Relaxed point defects in LiNbO2 (P63/mmc)

Each is one defect in a periodic cell, named by the atoms that it adds and removes. Nearby atoms may have rearranged, and its site needn't be the most stable one. Unless it was free, the lattice is the bulk crystal's, which may come from another functional.

One interstitial H atom (HLi24Nb24O48, charge +1), relaxed in r2SCAN:
97
Lattice="8.7097 5.0286 0 0 10.0571 0 0 0 10.4366" pbc="T T T"
Li 1.43 2.523 0.027
Li 4.355 2.525 0.026
Li 2.913 5.031 0.027
Li 5.797 5.025 0.021
Li 4.352 7.545 0.018
Li 1.45 7.552 0.021
Li 7.244 7.554 0.029
Li 0.002 10.045 0.027
Li 2.897 10.05 0.027
Li 5.809 10.057 0.021
Li 8.694 10.064 0.028
Li 7.255 12.573 0.018
O 2.903 1.677 1.261
O 1.45 4.191 1.26
O 4.355 4.192 1.262
O 7.257 4.192 1.261
O 2.902 6.706 1.261
O 5.806 6.706 1.262
O 8.708 6.706 1.26
O 1.451 9.218 1.262
O 4.353 9.221 1.262
O 7.256 9.221 1.263
O 5.805 11.734 1.262
O 8.708 11.734 1.262
Nb 1.449 0.839 2.607
Nb 2.902 3.354 2.608
Nb 5.805 3.354 2.608
Nb 1.448 5.867 2.608
Nb 4.352 5.868 2.608
Nb 7.257 5.869 2.608
Nb 2.901 8.381 2.608
Nb 5.803 8.383 2.608
Nb 8.707 8.383 2.608
Nb 4.351 10.898 2.608
Nb 7.254 10.897 2.608
Nb 8.707 13.411 2.607
O -0.001 1.677 3.955
O 2.902 1.677 3.955
O 1.451 4.191 3.954
O 4.355 4.192 3.952
O 7.257 4.192 3.953
O 2.902 6.705 3.953
O 5.805 6.705 3.953
O 1.451 9.218 3.952
O 4.352 9.22 3.954
O 7.256 9.221 3.953
O 5.805 11.734 3.954
O 8.708 11.734 3.953
Li 1.454 2.504 5.185
Li 4.363 2.525 5.188
Li 2.913 5.031 5.187
Li 5.799 5.026 5.193
Li 4.354 7.543 5.197
Li 1.449 7.551 5.193
Li 7.251 7.556 5.188
Li 0.004 10.047 5.188
Li 2.899 10.045 5.188
Li 5.811 10.056 5.195
Li 8.696 10.053 5.19
Li 7.258 12.572 5.197
O 2.919 3.364 6.486
O 5.803 3.353 6.488
O 1.45 5.879 6.492
O 4.351 5.868 6.488
O 7.247 5.864 6.492
O 2.901 8.385 6.488
O 5.808 8.382 6.489
O 8.69 8.393 6.486
O 1.45 10.878 6.485
O 4.362 10.892 6.49
O 7.258 10.895 6.489
O 8.708 13.414 6.488
H 1.452 2.515 7.824
Nb 4.359 4.194 7.825
Nb 1.452 4.26 7.825
Nb 2.909 6.718 7.825
Nb 5.792 6.703 7.825
Nb 8.651 6.672 7.825
Nb 1.452 9.216 7.825
Nb 4.363 9.21 7.826
Nb 7.255 9.223 7.826
Nb 2.964 11.7 7.826
Nb 5.82 11.733 7.826
Nb 8.705 11.748 7.825
Nb 7.25 14.238 7.825
O 2.919 3.365 9.164
O 5.803 3.353 9.163
O 1.45 5.879 9.159
O 4.351 5.867 9.163
O 7.248 5.863 9.158
O 2.901 8.385 9.163
O 5.808 8.382 9.163
O 8.693 8.392 9.167
O 1.45 10.878 9.164
O 4.362 10.892 9.162
O 7.259 10.895 9.163
O 8.708 13.414 9.163

One interstitial H atom (HLi24Nb24O48, charge -1, atomic moments summing to 1.9 μB), loosely relaxed in r2SCAN:
97
Lattice="8.7097 5.0286 0 0 10.0571 0 0 0 10.4366" pbc="T T T"
Li 0.006 0.012 0.023
Li 1.442 2.517 0.001
Li 4.36 2.518 0.001
Li 2.903 5.024 0.008
Li 5.804 5.02 0
Li 4.352 7.547 0.005
Li 7.267 7.546 0.002
Li 1.461 7.554 0.002
Li 2.903 10.053 0.004
Li 5.807 10.059 0.009
Li 7.249 12.58 0
O 1.454 4.183 1.245
O 4.357 4.199 1.244
O 7.232 4.182 1.22
O 0.005 6.668 1.209
O 5.781 6.721 1.227
O 8.7 6.729 1.219
O 1.474 9.207 1.223
O 7.254 9.214 1.245
O 5.817 11.735 1.244
O 2.939 11.751 1.202
O 2.898 6.707 1.252
O 4.351 9.224 1.251
Nb 1.54 0.906 2.602
Nb 2.917 3.348 2.602
Nb 5.811 3.36 2.602
Nb 1.44 5.85 2.602
Nb 4.342 5.879 2.602
Nb 7.181 5.903 2.602
Nb 2.887 8.389 2.603
Nb 5.788 8.389 2.602
Nb 8.704 8.369 2.602
H 0.005 10.055 2.601
Nb 4.363 10.918 2.602
Nb 7.27 10.887 2.602
Nb 8.694 13.307 2.602
O 1.454 4.183 3.959
O 4.357 4.198 3.959
O 7.233 4.181 3.983
O 0.005 6.668 3.994
O 2.899 6.707 3.952
O 5.782 6.721 3.977
O 8.701 6.729 3.984
O 1.473 9.206 3.98
O 4.351 9.225 3.953
O 7.254 9.214 3.957
O 5.817 11.734 3.96
O 2.94 11.751 4.001
Li 0.003 0.009 5.181
Li 1.443 2.517 5.202
Li 4.36 2.519 5.202
Li 0.002 5.013 5.205
Li 2.902 5.024 5.196
Li 5.802 5.022 5.204
Li 4.352 7.547 5.199
Li 7.267 7.546 5.201
Li 1.461 7.554 5.201
Li 2.903 10.053 5.2
Li 5.807 10.059 5.195
Li 7.249 12.578 5.203
O 1.452 0.84 6.482
O 0 3.354 6.48
O 2.902 3.355 6.479
O 5.807 3.353 6.482
O 1.454 5.867 6.479
O 4.354 5.867 6.478
O 7.257 5.868 6.478
O 0 8.38 6.482
O 2.904 8.381 6.481
O 5.806 8.384 6.477
O 4.357 10.894 6.479
O 7.257 10.895 6.48
Nb 1.452 4.194 7.819
Nb 4.355 4.189 7.819
Nb 0.003 6.703 7.819
Nb 2.905 6.707 7.82
Nb 5.809 6.707 7.819
Nb 8.708 6.703 7.819
Nb 1.452 9.217 7.82
Nb 4.355 9.218 7.819
Nb 7.262 9.22 7.819
Nb 2.909 11.735 7.82
Nb 5.807 11.733 7.82
Nb 7.264 14.249 7.819
O 1.452 0.839 9.158
O 0.001 3.354 9.16
O 2.903 3.355 9.161
O 5.807 3.353 9.159
O 1.455 5.867 9.161
O 4.354 5.867 9.162
O 7.258 5.868 9.161
O 0.001 8.38 9.158
O 2.904 8.381 9.159
O 5.806 8.384 9.162
O 4.357 10.893 9.161
O 7.257 10.895 9.16
Li 0.002 5.013 10.434

One interstitial H atom (HLi46Nb46O92, atomic moments summing to 1 μB), loosely relaxed in r2SCAN:
185
Lattice="10.1614 7.5429 0 -1.4516 7.5429 10.4366 7.2581 -2.5143 10.4366" pbc="T T T"
Li 0 0.001 0
O 2.902 1.678 1.268
O 4.352 4.192 1.265
O 8.709 6.706 1.264
Nb 1.449 0.84 2.609
Nb 2.9 3.354 2.609
Nb 5.804 3.354 2.609
Nb 7.256 5.868 2.606
Nb 10.159 5.868 2.608
Nb 8.707 8.383 2.606
O 1.45 4.192 3.949
O 4.355 4.194 3.949
O 5.805 6.707 3.948
O 8.707 6.704 3.947
O 10.159 9.219 3.948
O 2.9 1.678 3.953
O 5.803 1.679 3.956
O 7.255 4.193 3.95
O 11.61 6.704 3.95
Li 2.891 -0.008 5.211
Li 1.441 2.515 5.223
Li 4.355 2.528 5.21
Li 7.257 2.518 5.216
Li 2.913 5.034 5.209
Li 5.804 5.031 5.214
Li 8.705 5.029 5.216
Li 11.61 5.027 5.217
Li 7.246 7.538 5.21
Li 10.161 7.531 5.21
Li 8.708 10.067 5.213
O 8.674 8.354 6.448
O 4.352 0.841 6.492
O 7.256 0.842 6.484
O 2.935 3.369 6.469
O 5.805 3.355 6.485
O 8.706 3.353 6.483
O 1.458 5.901 6.461
O 4.354 5.873 6.481
O 7.245 5.858 6.479
O 10.157 5.859 6.482
O 13.063 5.864 6.486
O 11.617 8.349 6.467
O 5.794 8.381 6.481
O 10.147 10.907 6.459
Nb 2.927 1.665 7.827
Nb 5.812 1.68 7.828
Nb 8.71 1.681 7.828
Nb 4.359 4.203 7.827
Nb 7.254 4.19 7.827
Nb 10.159 4.189 7.827
Nb 13.064 4.189 7.828
Nb 1.465 4.282 7.827
Nb 2.907 6.731 7.828
Nb 5.799 6.705 7.828
Nb 8.686 6.689 7.827
Nb 11.603 6.696 7.827
Nb 14.516 6.698 7.828
Nb 4.353 9.227 7.828
Nb 7.242 9.209 7.827
Nb 10.068 9.152 7.827
H 11.563 10.077 7.827
Nb 8.716 11.728 7.828
O 4.351 0.841 9.163
O 7.256 0.842 9.172
O 10.16 0.845 9.172
O 2.935 3.369 9.185
O 5.805 3.355 9.17
O 8.706 3.353 9.172
O 11.613 3.354 9.171
O 1.458 5.9 9.194
O 4.355 5.873 9.175
O 7.245 5.858 9.176
O 10.157 5.86 9.172
O 13.062 5.865 9.169
O 15.967 5.867 9.171
O 11.617 8.349 9.187
O 2.903 8.397 9.175
O 5.795 8.38 9.174
O 8.674 8.355 9.206
O 7.258 10.895 9.17
O 10.148 10.906 9.196
O 8.712 13.411 9.17
Li 5.806 0.001 10.439
Li 8.709 0.004 10.439
Li 4.353 2.528 10.445
Li 7.257 2.517 10.439
Li 10.16 2.517 10.438
Li 13.064 2.516 10.437
Li 2.913 5.034 10.446
Li 5.803 5.031 10.441
Li 8.705 5.028 10.439
Li 11.61 5.027 10.437
Li 14.515 5.028 10.437
Li 4.351 7.547 10.441
Li 7.245 7.538 10.446
Li 10.161 7.531 10.444
Li 13.051 7.537 10.443
Li 1.451 7.554 10.443
Li 2.903 10.063 10.439
Li 5.805 10.058 10.438
Li 8.706 10.066 10.442
Li 11.597 10.062 10.432
Li 7.258 12.571 10.436
Li 10.151 12.567 10.441
O 7.257 -0.837 11.701
O 5.804 1.679 11.7
O 8.708 1.678 11.703
O 4.354 4.194 11.707
O 7.255 4.192 11.705
O 10.158 4.192 11.703
O 13.063 4.192 11.7
O -0.002 6.706 11.703
O 2.903 6.707 11.708
O 5.804 6.706 11.708
O 8.706 6.704 11.707
O 11.609 6.704 11.704
O 14.513 6.707 11.698
O 4.353 9.22 11.706
O 7.254 9.221 11.707
O 10.158 9.22 11.706
O 13.061 9.222 11.702
O 5.805 11.733 11.702
O 8.706 11.735 11.706
O 11.612 11.735 11.706
Nb 7.256 0.839 13.044
Nb 5.804 3.354 13.046
Nb 8.707 3.354 13.046
Nb 11.611 3.355 13.043
Nb 1.449 5.868 13.047
Nb 7.256 5.868 13.049
Nb 10.159 5.868 13.047
Nb 13.062 5.869 13.043
Nb 2.9 8.383 13.049
Nb 5.804 8.382 13.05
Nb 8.707 8.382 13.047
Nb 11.61 8.383 13.045
Nb 14.514 8.382 13.042
Nb 7.255 10.897 13.047
Nb 10.159 10.897 13.047
Nb 13.062 10.896 13.047
Nb 4.352 5.868 13.051
O 5.803 1.677 14.384
O 4.353 4.19 14.391
O 7.255 4.191 14.389
O 10.162 4.192 14.386
O 2.9 6.707 14.393
O 5.805 6.706 14.392
O 8.708 6.706 14.39
O 11.612 6.707 14.387
O 14.513 6.707 14.383
O 7.256 9.221 14.391
O 10.159 9.22 14.389
O 13.063 9.219 14.387
O 8.707 11.735 14.389
O 11.611 11.734 14.39
Li 8.709 5.039 15.65
Li 7.249 2.507 15.65
Li 5.807 5.028 15.655
Li 11.61 5.033 15.652
Li 4.354 7.543 15.654
Li 7.257 7.547 15.654
Li 10.161 7.549 15.653
Li 13.064 7.544 15.654
Li 8.708 10.06 15.654
Li 11.613 10.058 15.654
Li 14.516 10.057 15.656
Li 13.063 12.57 15.655
O 5.808 3.354 16.922
O 4.354 5.867 16.921
O 7.255 5.878 16.921
O 10.161 5.883 16.917
O 8.708 8.388 16.92
O 11.613 8.386 16.921
O 14.516 8.381 16.921
O 10.161 10.897 16.92
O 13.066 10.896 16.921
Nb 7.259 4.205 18.264
Nb 5.804 6.71 18.264
Nb 8.709 6.716 18.264
Nb 10.161 9.224 18.264
Nb 13.068 9.22 18.264
Nb 14.519 11.731 18.264
O 7.255 5.878 19.608
O 11.613 8.386 19.608
O 13.066 10.896 19.607
